Relaxed structures from a DFT study of GaEt3 adsorbed on hydroxylated monoclinic ZrO2(-111), with 4.5 bridging OH per nm²

They can include metastable forms and reference structures, such as a clean host or a free molecule. Learned potentials proposed many of the starting structures, and made any amorphous part.

A slab (C6GaH27O78Zr36), relaxed in r2SCAN+rVV10 with the first 45 atoms held:
148
Lattice="11.9703 0 0 -4.9808 11.1149 0 0 0 31" pbc="T T F"
H 0.136 2.003 5.001
H 6.455 5.707 5.001
H 0.808 9.414 5
H 7.439 2.711 5.131
H 1.79 6.416 5.131
H -3.862 10.115 5.135
O -0.314 2.757 5.399
O 6.005 6.461 5.4
O 0.357 10.167 5.4
O 7.946 3.331 5.665
O 2.297 7.037 5.664
O -3.355 10.739 5.665
O 10.665 0.424 6.316
O 5.014 4.129 6.315
O -0.636 7.834 6.316
O 4.149 0.677 6.63
O 8.146 0.699 6.563
Zr 9.684 2.355 6.648
O -1.501 4.382 6.631
O 2.496 4.404 6.561
Zr 4.033 6.059 6.648
O -3.155 8.109 6.562
O 4.819 8.087 6.63
Zr -1.617 9.764 6.647
Zr 3.741 2.632 7.046
Zr -1.91 6.337 7.046
Zr 4.411 10.042 7.046
Zr 6.226 0.108 7.101
Zr 0.575 3.813 7.1
Zr 6.894 7.518 7.101
O 1.75 2.014 7.175
O 8.07 5.719 7.178
O 2.42 9.424 7.178
Zr 0.501 0.4 7.405
Zr 6.821 4.106 7.405
Zr 1.17 7.811 7.405
O 5.89 2.14 7.743
O 0.24 5.845 7.743
O 6.559 9.55 7.743
O -0.659 2.231 8.026
O 5.661 5.936 8.027
O 0.011 9.641 8.027
O 8.57 3.07 8.241
O 2.919 6.775 8.241
O -2.731 10.48 8.24
O 3.799 3.007 8.986
O -1.862 6.7 8.992
O 4.474 10.421 8.988
O 6.687 0.197 9.316
O 1.026 3.904 9.318
O 7.353 7.599 9.323
O 0.237 0.312 9.548
O 6.571 4.021 9.543
O 0.906 7.72 9.542
Zr 5.551 2.03 9.835
Zr -0.09 5.74 9.847
Zr 6.228 9.443 9.864
O 4.25 0.466 10.03
O -1.403 4.168 10.047
O 4.917 7.877 10.025
Zr -0.273 2.333 10.178
Zr 6.038 6.043 10.172
Zr 0.386 9.744 10.169
Zr 8.629 3.565 10.27
Zr 2.967 7.26 10.258
Zr -2.684 10.958 10.257
O 9.736 1.734 10.44
O 4.087 5.439 10.4
O -1.565 9.128 10.399
Zr 8.439 0.14 10.57
Zr 2.776 3.872 10.58
Zr -2.88 7.563 10.593
O 1.804 1.871 10.852
O 8.09 5.568 10.907
O 2.447 9.278 10.874
O 7.297 1.998 11.109
O 1.651 5.702 11.111
O -4 9.397 11.111
O 4.584 2.948 11.429
O -1.114 6.597 11.445
O 5.206 10.307 11.463
O -0.199 2.789 12.195
O 6.08 6.503 12.202
O 0.424 10.179 12.19
O 3.333 7.36 12.396
O -2.317 11.058 12.389
O 8.921 3.669 12.48
O 8.084 0.03 12.663
O 2.458 3.745 12.664
O -3.23 7.448 12.693
Zr 1.549 1.757 13.005
Zr 2.172 9.174 13.023
Zr 7.821 5.494 13.066
O 0.235 0.171 13.213
Zr 7.696 2.026 13.221
Zr 2.129 5.785 13.33
O 0.931 7.574 13.287
Zr -3.582 9.484 13.333
Zr 4.578 3.244 13.382
Zr -1.071 6.971 13.387
Zr 5.235 10.723 13.432
O 6.615 3.847 13.55
O 5.757 1.425 13.654
Zr -1.257 3.599 13.809
O 0.185 5.205 13.811
O 4.177 5.213 13.81
Zr 4.959 7.281 13.787
O -1.49 8.916 13.79
O 6.456 8.903 13.793
Zr -0.703 10.937 13.774
O 9.675 1.624 13.87
O 3.32 1.763 14.132
O -2.347 5.462 14.133
O 3.962 9.199 14.113
O 0.495 2.548 14.659
O 6.66 6.327 14.782
O 1.036 9.975 14.755
O 3.021 6.86 15.031
O -2.695 10.548 15.012
H 6.401 5.572 15.322
H 1.533 10.558 15.339
H 1.824 0.158 15.447
H 7.821 0.911 15.399
H 2.57 7.611 15.433
H 11.289 0.643 15.534
H 7.601 2.689 15.563
H 0.738 2.788 15.555
O 10.258 3.434 15.894
H 4.977 10.648 16.01
C 7.723 1.742 16.118
H 9.907 4.257 16.248
C 10.682 0.283 16.375
H 5.557 1.497 16.429
Ga 9.572 1.854 16.944
C 6.498 1.524 16.997
H 7.148 9.873 17.018
C 6.609 10.741 17.413
H 6.572 0.585 17.553
H 6.403 2.318 17.741
H 0.368 0.334 17.782
H 6.043 10.406 18.285
H 8.169 4.166 18.422
H 9.854 4.687 18.407
C 9.6 2.553 18.799
C 9.145 4.011 18.897
H 10.596 2.443 19.239
H 8.938 1.922 19.402
H 9.054 4.36 19.93

A slab (C6GaH27O78Zr36), relaxed in r2SCAN+rVV10 with the first 45 atoms held:
148
Lattice="11.9703 0 0 -4.9808 11.1149 0 0 0 31" pbc="T T F"
H 0.136 2.003 5.001
H 6.455 5.707 5.001
H 0.808 9.414 5
H 7.439 2.711 5.131
H 1.79 6.416 5.131
H -3.862 10.115 5.135
O -0.314 2.757 5.399
O 6.005 6.461 5.4
O 0.357 10.167 5.4
O 7.946 3.331 5.665
O 2.297 7.037 5.664
O -3.355 10.739 5.665
O 10.665 0.424 6.316
O 5.014 4.129 6.315
O -0.636 7.834 6.316
O 4.149 0.677 6.63
O 8.146 0.699 6.563
Zr 9.684 2.355 6.648
O -1.501 4.382 6.631
O 2.496 4.404 6.561
Zr 4.033 6.059 6.648
O -3.155 8.109 6.562
O 4.819 8.087 6.63
Zr -1.617 9.764 6.647
Zr 3.741 2.632 7.046
Zr -1.91 6.337 7.046
Zr 4.411 10.042 7.046
Zr 6.226 0.108 7.101
Zr 0.575 3.813 7.1
Zr 6.894 7.518 7.101
O 1.75 2.014 7.175
O 8.07 5.719 7.178
O 2.42 9.424 7.178
Zr 0.501 0.4 7.405
Zr 6.821 4.106 7.405
Zr 1.17 7.811 7.405
O 5.89 2.14 7.743
O 0.24 5.845 7.743
O 6.559 9.55 7.743
O -0.659 2.231 8.026
O 5.661 5.936 8.027
O 0.011 9.641 8.027
O 8.57 3.07 8.241
O 2.919 6.775 8.241
O -2.731 10.48 8.24
O 3.8 3.009 8.985
O -1.861 6.702 8.991
O 4.474 10.421 8.989
O 6.688 0.197 9.317
O 1.026 3.904 9.316
O 7.352 7.599 9.324
O 0.237 0.312 9.547
O 6.57 4.02 9.544
O 0.905 7.72 9.543
Zr 5.551 2.031 9.836
Zr -0.09 5.739 9.846
Zr 6.228 9.443 9.865
O 4.25 0.465 10.023
O -1.404 4.167 10.043
O 4.918 7.875 10.025
Zr -0.272 2.333 10.178
Zr 6.037 6.042 10.174
Zr 0.386 9.745 10.168
Zr 8.63 3.563 10.271
Zr 2.968 7.261 10.258
Zr -2.683 10.961 10.255
O 9.738 1.732 10.441
O 4.087 5.437 10.4
O -1.565 9.129 10.403
Zr 8.441 0.137 10.573
Zr 2.776 3.871 10.578
Zr -2.881 7.564 10.591
O 1.804 1.873 10.849
O 8.089 5.567 10.908
O 2.447 9.279 10.873
O 7.301 1.996 11.109
O 1.65 5.701 11.108
O -3.999 9.4 11.109
O 4.575 2.936 11.431
O -1.119 6.593 11.443
O 5.207 10.299 11.468
O -0.195 2.798 12.193
O 6.073 6.501 12.21
O 0.427 10.188 12.189
O 3.329 7.361 12.392
O -2.308 11.066 12.385
O 8.941 3.669 12.482
O 8.085 0.028 12.667
O 2.455 3.748 12.665
O -3.23 7.456 12.691
Zr 1.553 1.764 13.004
Zr 2.176 9.173 13.02
Zr 7.819 5.486 13.063
O 0.235 0.178 13.191
Zr 7.697 2.027 13.219
Zr 2.122 5.788 13.322
O 0.925 7.578 13.275
Zr -3.576 9.497 13.321
Zr 4.58 3.254 13.383
Zr -1.076 6.976 13.382
Zr 5.242 10.725 13.44
O 6.608 3.848 13.471
O 5.763 1.43 13.669
Zr -1.256 3.603 13.807
O 0.176 5.21 13.807
O 4.174 5.225 13.789
Zr 4.954 7.264 13.796
O -1.491 8.922 13.796
Zr -0.697 10.944 13.773
O 9.677 1.623 13.87
O 6.479 8.922 13.855
O 3.323 1.766 14.131
O -2.358 5.478 14.147
O 3.973 9.183 14.102
O 0.493 2.543 14.659
O 6.683 6.322 14.778
O 1.04 9.972 14.755
O 3.004 6.857 15.025
O -2.701 10.556 15.009
H 7.186 6.933 15.326
H 1.538 10.56 15.334
H 1.821 0.17 15.441
H 7.806 0.923 15.407
H 2.55 7.604 15.431
H 11.282 0.632 15.521
H 7.618 2.707 15.562
H 0.735 2.789 15.554
O 10.267 3.439 15.893
H 4.923 10.676 15.955
C 7.725 1.76 16.122
H 9.905 4.261 16.24
C 10.657 0.268 16.346
H 5.557 1.547 16.435
Ga 9.573 1.856 16.941
H 7.017 9.75 16.944
C 6.497 1.573 17.003
C 6.548 10.648 17.362
H 6.559 0.644 17.578
H 0.366 0.175 17.725
H 6.413 2.384 17.729
H 5.974 10.341 18.239
H -0.424 3.726 18.459
C 9.736 2.551 18.79
H 9.053 3.4 18.908
H -0.119 2.126 19.116
C -0.808 2.973 19.153
H 9.38 1.791 19.494
H -0.738 3.399 20.159

A slab (C6GaH27O78Zr36), relaxed in r2SCAN+rVV10 with the first 45 atoms held:
148
Lattice="11.9703 0 0 -4.9808 11.1149 0 0 0 31" pbc="T T F"
H 0.136 2.003 5.001
H 6.455 5.707 5.001
H 0.808 9.414 5
H 7.439 2.711 5.131
H 1.79 6.416 5.131
H -3.862 10.115 5.135
O -0.314 2.757 5.399
O 6.005 6.461 5.4
O 0.357 10.167 5.4
O 7.946 3.331 5.665
O 2.297 7.037 5.664
O -3.355 10.739 5.665
O 10.665 0.424 6.316
O 5.014 4.129 6.315
O -0.636 7.834 6.316
O 4.149 0.677 6.63
O 8.146 0.699 6.563
Zr 9.684 2.355 6.648
O -1.501 4.382 6.631
O 2.496 4.404 6.561
Zr 4.033 6.059 6.648
O -3.155 8.109 6.562
O 4.819 8.087 6.63
Zr -1.617 9.764 6.647
Zr 3.741 2.632 7.046
Zr -1.91 6.337 7.046
Zr 4.411 10.042 7.046
Zr 6.226 0.108 7.101
Zr 0.575 3.813 7.1
Zr 6.894 7.518 7.101
O 1.75 2.014 7.175
O 8.07 5.719 7.178
O 2.42 9.424 7.178
Zr 0.501 0.4 7.405
Zr 6.821 4.106 7.405
Zr 1.17 7.811 7.405
O 5.89 2.14 7.743
O 0.24 5.845 7.743
O 6.559 9.55 7.743
O -0.659 2.231 8.026
O 5.661 5.936 8.027
O 0.011 9.641 8.027
O 8.57 3.07 8.241
O 2.919 6.775 8.241
O -2.731 10.48 8.24
O 3.796 3.013 8.981
O -1.858 6.711 8.994
O 4.473 10.433 8.992
O 6.688 0.187 9.311
O 1.028 3.903 9.305
O 7.354 7.602 9.331
O 0.241 0.312 9.542
O 6.567 4.024 9.544
O 0.911 7.726 9.547
Zr 5.565 2.026 9.839
Zr -0.096 5.736 9.846
Zr 6.221 9.448 9.869
O 4.25 0.464 10.023
O -1.411 4.168 10.024
O 4.916 7.879 10.021
Zr -0.272 2.331 10.134
Zr 6.039 6.046 10.173
Zr 0.391 9.748 10.169
Zr 8.614 3.551 10.277
Zr 2.967 7.265 10.259
Zr -2.677 10.958 10.255
O 9.755 1.735 10.447
O 4.088 5.441 10.404
O -1.563 9.128 10.411
Zr 8.438 0.155 10.591
Zr 2.776 3.873 10.571
Zr -2.879 7.562 10.6
O 1.792 1.871 10.856
O 8.092 5.567 10.911
O 2.455 9.294 10.885
O 7.297 1.984 11.089
O 1.648 5.699 11.104
O -3.996 9.403 11.118
O 4.557 2.93 11.419
O -1.113 6.582 11.458
O 5.215 10.31 11.475
O -0.168 2.892 12.141
O 6.084 6.517 12.207
O 0.433 10.197 12.191
O 3.331 7.36 12.385
O -2.299 11.073 12.391
O 8.934 3.648 12.463
O 8.121 0.062 12.708
O 2.453 3.751 12.671
O -3.216 7.452 12.708
Zr 1.569 1.77 13.004
Zr 2.182 9.182 13.023
Zr 7.824 5.478 13.061
O 0.245 0.213 13.197
Zr 7.721 2.034 13.344
Zr 2.138 5.799 13.318
O 0.932 7.585 13.279
Zr -3.562 9.5 13.326
Zr 4.581 3.258 13.364
O 6.597 3.857 13.432
Zr -1.063 6.969 13.399
Zr 5.259 10.734 13.453
O 5.726 1.442 13.669
Zr -1.225 3.581 13.676
O 0.21 5.205 13.848
O 4.179 5.232 13.779
Zr 4.965 7.269 13.791
O -1.477 8.918 13.807
Zr -0.687 10.952 13.778
O 9.8 1.687 13.864
O 6.492 8.949 13.853
O 3.301 1.783 14.145
O -2.328 5.415 14.116
O 3.987 9.167 14.074
O 0.44 2.549 14.704
O 6.691 6.322 14.763
O 1.077 10.008 14.751
O 3.02 6.861 15.027
O -2.698 10.559 15.012
H 0.924 3.096 15.331
H 1.609 10.602 15.296
H 1.823 0.181 15.432
H 7.191 6.833 15.407
H 2.567 7.606 15.438
O 7.761 1.901 15.465
H 11.08 0.549 15.629
H 4.613 10.624 15.755
H 6.904 2.018 15.886
H -1.411 3.837 16.063
C 10.305 0.151 16.299
H 8.128 4.61 16.464
Ga 9.193 1.712 16.906
C 9.971 3.553 16.955
H 6.525 9.566 16.999
C 8.918 4.628 17.219
H 9.336 5.64 17.229
H 6.287 0.373 17.326
C 5.966 10.421 17.398
H 2.596 10.33 17.628
H -1.238 3.569 17.745
H 6.667 11.013 17.992
C 7.041 0.067 18.061
H 5.216 10.03 18.089
H 8.44 4.462 18.187
C 7.987 1.218 18.415
H 7.411 2.08 18.765
H 1.502 10.803 18.923
H 8.616 0.923 19.262

A slab (C6GaH27O78Zr36), relaxed in r2SCAN+rVV10 with the first 45 atoms held:
148
Lattice="11.9703 0 0 -4.9808 11.1149 0 0 0 31" pbc="T T F"
H 0.136 2.003 5.001
H 6.455 5.707 5.001
H 0.808 9.414 5
H 7.439 2.711 5.131
H 1.79 6.416 5.131
H -3.862 10.115 5.135
O -0.314 2.757 5.399
O 6.005 6.461 5.4
O 0.357 10.167 5.4
O 7.946 3.331 5.665
O 2.297 7.037 5.664
O -3.355 10.739 5.665
O 10.665 0.424 6.316
O 5.014 4.129 6.315
O -0.636 7.834 6.316
O 4.149 0.677 6.63
O 8.146 0.699 6.563
Zr 9.684 2.355 6.648
O -1.501 4.382 6.631
O 2.496 4.404 6.561
Zr 4.033 6.059 6.648
O -3.155 8.109 6.562
O 4.819 8.087 6.63
Zr -1.617 9.764 6.647
Zr 3.741 2.632 7.046
Zr -1.91 6.337 7.046
Zr 4.411 10.042 7.046
Zr 6.226 0.108 7.101
Zr 0.575 3.813 7.1
Zr 6.894 7.518 7.101
O 1.75 2.014 7.175
O 8.07 5.719 7.178
O 2.42 9.424 7.178
Zr 0.501 0.4 7.405
Zr 6.821 4.106 7.405
Zr 1.17 7.811 7.405
O 5.89 2.14 7.743
O 0.24 5.845 7.743
O 6.559 9.55 7.743
O -0.659 2.231 8.026
O 5.661 5.936 8.027
O 0.011 9.641 8.027
O 8.57 3.07 8.241
O 2.919 6.775 8.241
O -2.731 10.48 8.24
O 3.798 3.021 8.98
O -1.853 6.721 8.989
O 4.473 10.431 8.994
O 6.688 0.19 9.315
O 1.032 3.902 9.308
O 7.354 7.609 9.323
O 0.239 0.313 9.542
O 6.563 4.022 9.546
O 0.914 7.728 9.547
Zr 5.559 2.029 9.839
Zr -0.09 5.739 9.845
Zr 6.225 9.445 9.863
O 4.247 0.46 10.005
O -1.406 4.17 10.009
O 4.913 7.88 10.009
Zr -0.277 2.335 10.145
Zr 6.039 6.047 10.174
Zr 0.39 9.752 10.171
Zr 8.619 3.559 10.265
Zr 2.969 7.265 10.262
Zr -2.679 10.962 10.257
O 9.752 1.733 10.439
O 4.095 5.434 10.422
O -1.557 9.134 10.418
Zr 8.435 0.155 10.588
Zr 2.774 3.868 10.575
Zr -2.876 7.569 10.59
O 1.779 1.873 10.866
O 8.103 5.58 10.884
O 2.453 9.294 10.89
O 7.304 1.987 11.086
O 1.653 5.7 11.105
O -3.997 9.406 11.115
O 4.513 2.869 11.421
O -1.11 6.584 11.448
O 5.216 10.308 11.477
O -0.191 2.881 12.166
O 6.104 6.573 12.191
O 0.447 10.239 12.198
O 8.985 3.661 12.425
O 3.347 7.37 12.389
O -2.303 11.071 12.391
O 8.117 0.071 12.704
O 2.453 3.755 12.681
O -3.206 7.455 12.698
Zr 1.563 1.77 13.011
Zr 7.851 5.483 13.024
Zr 2.194 9.192 13.03
O 6.548 3.9 13.129
O 0.249 0.202 13.228
Zr 7.72 2.084 13.292
Zr 2.135 5.801 13.323
O 0.94 7.59 13.251
Zr -3.553 9.498 13.328
Zr 4.582 3.27 13.36
Zr -1.051 6.971 13.388
Zr 5.256 10.726 13.435
Zr -1.257 3.57 13.713
O 5.798 1.487 13.782
O 4.189 5.234 13.783
Zr 4.98 7.268 13.777
O -1.47 8.926 13.794
Zr -0.68 10.955 13.787
O 9.792 1.639 13.881
O 0.213 5.205 13.852
O 6.504 8.925 13.864
O 3.317 1.763 14.122
O -2.31 5.432 14.102
O 3.998 9.18 14.091
O 0.441 2.545 14.716
O 6.705 6.239 14.756
O 1.058 9.976 14.758
O 3.014 6.863 15.023
O -2.677 10.555 15.018
O 8.036 3.078 15.162
H 0.924 3.09 15.344
H 7.341 3.722 15.348
H 1.848 0.18 15.434
H 7.214 6.767 15.38
H 2.564 7.604 15.444
H 1.574 10.509 15.374
H 8.345 0.2 15.725
H 10.91 0.629 15.826
H 5.469 10.054 16.217
H -1.196 3.558 16.305
H 5.483 2.475 16.352
C 5.364 11.105 16.52
H 5.862 4.192 16.576
C 8.888 0.442 16.652
H 9.061 5.413 16.728
Ga 8.585 2.394 16.995
C 5.699 3.243 17.105
C 10.161 3.603 17.222
H 3.414 10.966 17.433
H 10.875 0.081 17.471
C -2.221 5.049 17.497
H -1.372 5.741 17.522
H 4.783 3.385 17.689
C 6.899 2.854 17.979
H -1.125 3.245 17.999
H 9.236 5.13 18.457
H 6.627 1.982 18.585
H 7.095 3.66 18.694

The free adsorbate (C6GaH15), relaxed in r2SCAN+rVV10:
22
C6GaH15
Ga 0.189 -0.041 -0.365
C -0.144 2.27 1.46
C 0.642 0.974 1.265
H 0.123 2.782 2.389
H 0.034 2.973 0.643
H -1.22 2.088 1.489
H 0.486 0.299 2.116
H 1.72 1.169 1.26
C -2.667 -0.153 -0.713
C -1.425 0.448 -1.388
H -2.78 0.199 0.316
H -3.588 0.109 -1.242
H -2.621 -1.244 -0.676
H -1.352 0.091 -2.418
H -1.522 1.537 -1.434
C 2.425 -1.939 0.071
C 1.274 -1.605 -0.878
H 3.131 -1.11 0.151
H 2.065 -2.145 1.081
H 2.991 -2.816 -0.256
H 0.594 -2.459 -0.978
H 1.648 -1.427 -1.893
